Relaxed crystal structures

Co5H3 (C2/m), relaxed in r2SCAN:
{"group": "I2/m", "cell": {"a": 5.702, "b": 3.605, "c": 5.725, "beta": 90.24}, "sites": [["Co", "2a", 0, 0, 0], ["Co", "4i", 0.1961, 0, 0.4051], ["Co", "4i", 0.3937, 0, 0.8003], ["H", "2b", 0, 0.5, 0], ["H", "4i", 0.2032, 0.5, 0.3992]]}

Co5H3 (C2/m), relaxed in PBE:
{"group": "I2/m", "cell": {"a": 5.741, "b": 3.63, "c": 5.749, "beta": 90.14}, "sites": [["Co", "2a", 0, 0, 0], ["Co", "4i", 0.1963, 0, 0.4063], ["Co", "4i", 0.3944, 0, 0.8007], ["H", "2b", 0, 0.5, 0], ["H", "4i", 0.2019, 0.5, 0.3982]]}

Co4Be3 (R-3), relaxed in r2SCAN:
{"group": "R-3", "cell": {"a": 9.781, "c": 4.543}, "sites": [["Co", "3a", 0, 0, 0], ["Co", "3b", 0, 0, 0.5], ["Co", "18f", 0.421, 0.1377, 0.5065], ["Be", "18f", 0.4315, 0.148, 0.0084]]}

TiMnCo2H (Immm), relaxed in r2SCAN:
{"group": "Immm", "cell": {"a": 4.15, "b": 4.159, "c": 6.168}, "sites": [["Mn", "2a", 0, 0, 0], ["Ti", "2c", 0.5, 0.5, 0], ["Co", "4j", 0.5, 0, 0.265], ["H", "2b", 0, 0.5, 0.5]]}

HfMnCo2H (Immm), relaxed in r2SCAN:
{"group": "Immm", "cell": {"a": 4.334, "b": 4.306, "c": 6.278}, "sites": [["Mn", "2a", 0, 0, 0], ["Hf", "2c", 0.5, 0.5, 0], ["Co", "4j", 0.5, 0, 0.2633], ["H", "2b", 0, 0.5, 0.5]]}

HfMnCo2H (P42/mmc), relaxed in r2SCAN:
{"group": "P4_2/mmc", "cell": {"a": 4.297, "c": 6.39}, "sites": [["H", "2a", 0, 0, 0], ["Co", "2e", 0, 0, 0.25], ["Co", "2f", 0.5, 0.5, 0.25], ["Mn", "2c", 0, 0.5, 0], ["Hf", "2d", 0, 0.5, 0.5]]}
